Relaxed structures from a DFT study of W(cyclo[CCHCHCHCH]) adsorbed on W(110)

They can include metastable forms and reference structures, such as a clean host or a free molecule. Learned potentials proposed many of the starting structures, and made any amorphous part.

A slab (C5H4W65), relaxed in rev-vdW-DF2 with the first 32 atoms held:
74
Lattice="10.9878 0 0 -3.6626 10.3594 0 0 0 25" pbc="T T F"
W 0 0 6
W 2.747 0 6
W 5.494 0 6
W 8.241 0 6
W -0.916 2.59 6
W 1.831 2.59 6
W 4.578 2.59 6
W 7.325 2.59 6
W -1.831 5.18 6
W 0.916 5.18 6
W 3.663 5.18 6
W 6.41 5.18 6
W -2.747 7.769 6
W 0 7.769 6
W 2.747 7.769 6
W 5.494 7.769 6
W 0.916 1.295 8.243
W 3.663 1.295 8.243
W 6.41 1.295 8.243
W 9.156 1.295 8.243
W 0 3.885 8.243
W 2.747 3.885 8.243
W 5.494 3.885 8.243
W 8.241 3.885 8.243
W -0.916 6.475 8.243
W 1.831 6.475 8.243
W 4.578 6.475 8.243
W 7.325 6.475 8.243
W -1.831 9.064 8.243
W 0.916 9.064 8.243
W 3.663 9.064 8.243
W 6.41 9.064 8.243
W 5.496 0.004 10.496
W 8.255 0.025 10.463
W 1.84 2.565 10.479
W 4.561 2.594 10.5
W 7.318 2.598 10.486
W 10.07 2.589 10.491
W 0.903 5.141 10.458
W 3.645 5.176 10.506
W 6.398 5.188 10.483
W 9.144 5.182 10.478
W -2.744 7.772 10.487
W 0.01 7.761 10.491
W 2.745 7.764 10.484
W 5.499 7.781 10.492
W -3.656 10.355 10.495
W -0.9 10.35 10.497
W 9.153 1.293 12.646
W -0.029 3.87 12.609
W 5.505 3.899 12.638
W -0.95 6.467 12.636
W 7.33 6.478 12.65
W 0.931 1.292 12.654
W 3.663 1.288 12.665
W 6.396 1.316 12.671
W 8.229 3.888 12.658
W 1.783 6.424 12.676
W 4.601 6.537 12.737
W 0.965 9.029 12.74
W -1.804 9.062 12.657
W 6.436 9.067 12.674
W 3.7 9.153 12.658
W 2.743 3.902 12.779
C 2.596 5.208 14.644
W 2.955 7.546 14.593
H 4.826 5.206 15.169
H 0.462 5.655 15.267
C 3.829 5.606 15.367
C 1.525 5.789 15.455
C 3.486 6.367 16.531
C 2.065 6.506 16.557
H 4.182 6.742 17.277
H 1.485 7.043 17.304

A slab (C5H4W65), relaxed in rev-vdW-DF2 with the first 32 atoms held:
74
Lattice="10.9878 0 0 -3.6626 10.3594 0 0 0 25" pbc="T T F"
W 0 0 6
W 2.747 0 6
W 5.494 0 6
W 8.241 0 6
W -0.916 2.59 6
W 1.831 2.59 6
W 4.578 2.59 6
W 7.325 2.59 6
W -1.831 5.18 6
W 0.916 5.18 6
W 3.663 5.18 6
W 6.41 5.18 6
W -2.747 7.769 6
W 0 7.769 6
W 2.747 7.769 6
W 5.494 7.769 6
W 0.916 1.295 8.243
W 3.663 1.295 8.243
W 6.41 1.295 8.243
W 9.156 1.295 8.243
W 0 3.885 8.243
W 2.747 3.885 8.243
W 5.494 3.885 8.243
W 8.241 3.885 8.243
W -0.916 6.475 8.243
W 1.831 6.475 8.243
W 4.578 6.475 8.243
W 7.325 6.475 8.243
W -1.831 9.064 8.243
W 0.916 9.064 8.243
W 3.663 9.064 8.243
W 6.41 9.064 8.243
W 0.028 0.014 10.462
W 2.768 0.014 10.462
W 8.26 0.001 10.492
W -0.917 2.598 10.482
W 1.829 2.596 10.491
W 4.587 2.582 10.494
W 7.329 2.581 10.491
W 0.885 5.199 10.509
W 3.641 5.16 10.457
W 6.384 5.166 10.463
W 9.137 5.184 10.487
W -2.738 7.764 10.5
W -0.006 7.778 10.504
W 2.75 7.755 10.495
W 5.497 7.774 10.485
W 1.852 10.342 10.508
W 0.916 1.316 12.625
W 3.67 1.301 12.634
W 2.751 3.894 12.634
W 5.509 3.857 12.645
W 8.25 3.866 12.635
W 6.42 1.282 12.675
W 9.157 1.299 12.661
W -0.01 3.882 12.658
W 4.574 6.429 12.676
W 1.841 6.494 12.673
W 7.298 6.459 12.703
W -1.813 9.112 12.69
W 0.95 9.066 12.663
W 6.416 9.09 12.703
W -0.932 6.451 12.847
W 3.711 9.066 12.777
W 5.401 7.811 14.589
C 7.53 7.8 14.736
C 8.315 6.516 14.776
C -1.12 8.265 14.926
C -2.431 8.867 14.86
C -1.236 6.806 14.991
H 7.894 5.613 15.227
H -0.242 8.787 15.318
H -2.655 9.839 15.301
H -0.632 6.223 15.69

A slab (C5H4W65), relaxed in rev-vdW-DF2 with the first 32 atoms held:
74
Lattice="10.9878 0 0 -3.6626 10.3594 0 0 0 25" pbc="T T F"
W 0 0 6
W 2.747 0 6
W 5.494 0 6
W 8.241 0 6
W -0.916 2.59 6
W 1.831 2.59 6
W 4.578 2.59 6
W 7.325 2.59 6
W -1.831 5.18 6
W 0.916 5.18 6
W 3.663 5.18 6
W 6.41 5.18 6
W -2.747 7.769 6
W 0 7.769 6
W 2.747 7.769 6
W 5.494 7.769 6
W 0.916 1.295 8.243
W 3.663 1.295 8.243
W 6.41 1.295 8.243
W 9.156 1.295 8.243
W 0 3.885 8.243
W 2.747 3.885 8.243
W 5.494 3.885 8.243
W 8.241 3.885 8.243
W -0.916 6.475 8.243
W 1.831 6.475 8.243
W 4.578 6.475 8.243
W 7.325 6.475 8.243
W -1.831 9.064 8.243
W 0.916 9.064 8.243
W 3.663 9.064 8.243
W 6.41 9.064 8.243
W 2.743 0 10.492
W 8.229 0.01 10.504
W 10.979 0.01 10.49
W 1.82 2.593 10.483
W 4.569 2.555 10.457
W 7.328 2.577 10.515
W 10.056 2.602 10.499
W -1.831 5.197 10.482
W 0.917 5.181 10.488
W 3.661 5.172 10.488
W 6.422 5.177 10.476
W -2.736 7.794 10.465
W 0.008 7.765 10.498
W 2.756 7.762 10.489
W 5.499 7.777 10.484
W 1.824 10.347 10.478
W 3.663 1.301 12.629
W 0.004 3.895 12.644
W 3.666 9.031 12.636
W -1.837 9.069 12.637
W 0.919 9.066 12.643
W 0.912 1.306 12.655
W 2.718 3.895 12.66
W 5.444 3.88 12.654
W -0.894 6.472 12.655
W 1.848 6.481 12.667
W 4.599 6.474 12.726
W 7.351 6.511 12.666
W 6.383 9.085 12.665
W 6.378 1.294 12.756
W 9.21 1.284 12.758
W 8.219 3.911 12.785
C 8.138 2.043 14.424
W 6.507 5.052 14.525
C 6.942 1.418 15.017
H 6.804 0.333 15.086
C 8.217 3.393 15.094
H 9.188 3.822 15.354
C 6.353 2.284 15.966
C 7.103 3.477 16.058
H 5.499 2.032 16.595
H 7.122 4.107 16.957

A slab (C5H4W65), relaxed in rev-vdW-DF2 with the first 32 atoms held:
74
Lattice="10.9878 0 0 -3.6626 10.3594 0 0 0 25" pbc="T T F"
W 0 0 6
W 2.747 0 6
W 5.494 0 6
W 8.241 0 6
W -0.916 2.59 6
W 1.831 2.59 6
W 4.578 2.59 6
W 7.325 2.59 6
W -1.831 5.18 6
W 0.916 5.18 6
W 3.663 5.18 6
W 6.41 5.18 6
W -2.747 7.769 6
W 0 7.769 6
W 2.747 7.769 6
W 5.494 7.769 6
W 0.916 1.295 8.243
W 3.663 1.295 8.243
W 6.41 1.295 8.243
W 9.156 1.295 8.243
W 0 3.885 8.243
W 2.747 3.885 8.243
W 5.494 3.885 8.243
W 8.241 3.885 8.243
W -0.916 6.475 8.243
W 1.831 6.475 8.243
W 4.578 6.475 8.243
W 7.325 6.475 8.243
W -1.831 9.064 8.243
W 0.916 9.064 8.243
W 3.663 9.064 8.243
W 6.41 9.064 8.243
W 2.735 0.008 10.5
W 5.483 0.001 10.49
W 1.835 2.603 10.486
W 4.575 2.594 10.491
W 7.326 2.578 10.482
W 10.061 2.598 10.49
W -1.82 5.183 10.482
W 0.936 5.197 10.457
W 3.676 5.178 10.489
W 6.432 5.164 10.504
W -0.004 7.779 10.49
W 2.749 7.768 10.493
W 5.5 7.758 10.489
W 8.236 7.771 10.491
W 4.568 10.334 10.456
W 7.314 10.351 10.486
W 6.376 1.28 12.636
W -0.913 6.511 12.637
W 1.835 6.474 12.638
W 3.664 9.061 12.638
W 9.11 1.236 12.67
W 0.873 1.325 12.735
W 3.64 1.285 12.669
W 0.039 3.948 12.671
W 2.766 3.87 12.667
W 5.504 3.876 12.661
W 4.586 6.469 12.652
W 7.337 6.468 12.661
W -1.829 9.088 12.669
W 0.917 9.063 12.669
W 6.429 9.051 12.667
W 8.265 3.867 12.831
W -0.811 2.513 14.632
C 8.36 3.793 14.982
H 7.326 1.838 15.475
H -1.136 5.421 15.488
C 8.103 2.56 15.716
C -1.555 4.446 15.724
C 9.045 2.431 16.77
C -1.121 3.597 16.774
H 9.138 1.586 17.45
H -0.297 3.789 17.458

A slab (C5H4W65), relaxed in rev-vdW-DF2 with the first 32 atoms held:
74
Lattice="10.9878 0 0 -3.6626 10.3594 0 0 0 25" pbc="T T F"
W 0 0 6
W 2.747 0 6
W 5.494 0 6
W 8.241 0 6
W -0.916 2.59 6
W 1.831 2.59 6
W 4.578 2.59 6
W 7.325 2.59 6
W -1.831 5.18 6
W 0.916 5.18 6
W 3.663 5.18 6
W 6.41 5.18 6
W -2.747 7.769 6
W 0 7.769 6
W 2.747 7.769 6
W 5.494 7.769 6
W 0.916 1.295 8.243
W 3.663 1.295 8.243
W 6.41 1.295 8.243
W 9.156 1.295 8.243
W 0 3.885 8.243
W 2.747 3.885 8.243
W 5.494 3.885 8.243
W 8.241 3.885 8.243
W -0.916 6.475 8.243
W 1.831 6.475 8.243
W 4.578 6.475 8.243
W 7.325 6.475 8.243
W -1.831 9.064 8.243
W 0.916 9.064 8.243
W 3.663 9.064 8.243
W 6.41 9.064 8.243
W 5.505 7.813 10.449
W 0.01 0.004 10.489
W 8.248 0.036 10.458
W 1.824 2.564 10.465
W 4.571 2.583 10.493
W 7.307 2.602 10.5
W 10.066 2.598 10.495
W 0.912 5.157 10.485
W 3.657 5.176 10.487
W 6.401 5.19 10.492
W 9.147 5.178 10.485
W -2.738 7.766 10.481
W 0.02 7.754 10.504
W 2.749 7.775 10.51
W -0.899 10.346 10.494
W 1.844 10.353 10.509
W 0.921 1.29 12.641
W 9.139 1.295 12.646
W -0.035 3.874 12.649
W -0.948 6.452 12.643
W 4.62 6.535 12.643
W 6.438 9.074 12.619
W 3.684 1.266 12.675
W 6.41 1.293 12.665
W 2.701 3.831 12.676
W 8.208 3.878 12.67
W 7.332 6.469 12.658
W -1.819 9.044 12.661
W 0.863 9.032 12.722
W 3.73 9.108 12.723
W 5.439 3.888 12.783
W 1.789 6.409 12.784
C 3.38 7.839 14.44
W 3.715 5.253 14.533
C 1.862 7.758 14.521
H 1.317 8.76 14.725
C 1.614 6.778 15.594
C 3.892 7.227 15.664
H 0.627 6.428 15.898
H 4.903 7.37 16.047
C 2.802 6.584 16.338
H 2.848 6.06 17.294

A slab (C5H4W65), relaxed in rev-vdW-DF2 with the first 32 atoms held:
74
Lattice="10.9878 0 0 -3.6626 10.3594 0 0 0 25" pbc="T T F"
W 0 0 6
W 2.747 0 6
W 5.494 0 6
W 8.241 0 6
W -0.916 2.59 6
W 1.831 2.59 6
W 4.578 2.59 6
W 7.325 2.59 6
W -1.831 5.18 6
W 0.916 5.18 6
W 3.663 5.18 6
W 6.41 5.18 6
W -2.747 7.769 6
W 0 7.769 6
W 2.747 7.769 6
W 5.494 7.769 6
W 0.916 1.295 8.243
W 3.663 1.295 8.243
W 6.41 1.295 8.243
W 9.156 1.295 8.243
W 0 3.885 8.243
W 2.747 3.885 8.243
W 5.494 3.885 8.243
W 8.241 3.885 8.243
W -0.916 6.475 8.243
W 1.831 6.475 8.243
W 4.578 6.475 8.243
W 7.325 6.475 8.243
W -1.831 9.064 8.243
W 0.916 9.064 8.243
W 3.663 9.064 8.243
W 6.41 9.064 8.243
W 0.009 -0.001 10.495
W 2.755 0.024 10.459
W 5.495 0.006 10.498
W 1.819 2.603 10.506
W 4.565 2.601 10.506
W 7.321 2.587 10.499
W 10.065 2.573 10.466
W 0.903 5.185 10.494
W 3.648 5.187 10.503
W 6.391 5.165 10.459
W 9.147 5.162 10.485
W -2.732 7.759 10.486
W 0.012 7.785 10.484
W 2.759 7.785 10.463
W 5.499 7.761 10.495
W 4.586 10.355 10.494
W 3.638 1.298 12.645
W 9.163 1.288 12.647
W 5.48 3.904 12.646
W 8.226 3.864 12.643
W 3.681 9.069 12.644
W 0.896 1.298 12.666
W 6.404 1.297 12.661
W 0.019 3.888 12.704
W 2.741 3.876 12.714
W 1.857 6.49 12.693
W 4.58 6.49 12.664
W 7.319 6.466 12.706
W -1.834 9.078 12.703
W 0.927 9.079 12.651
W 6.413 9.066 12.712
W -0.913 6.471 12.752
W -2.523 7.615 14.616
C 0.763 4.573 14.816
C -0.661 4.983 14.775
C 1.563 5.841 14.84
C 0.598 6.946 14.775
C -0.792 6.457 14.926
H 0.86 7.955 15.117
H -1.448 4.334 15.17
H 1.059 3.746 15.468
H 2.441 5.919 15.486
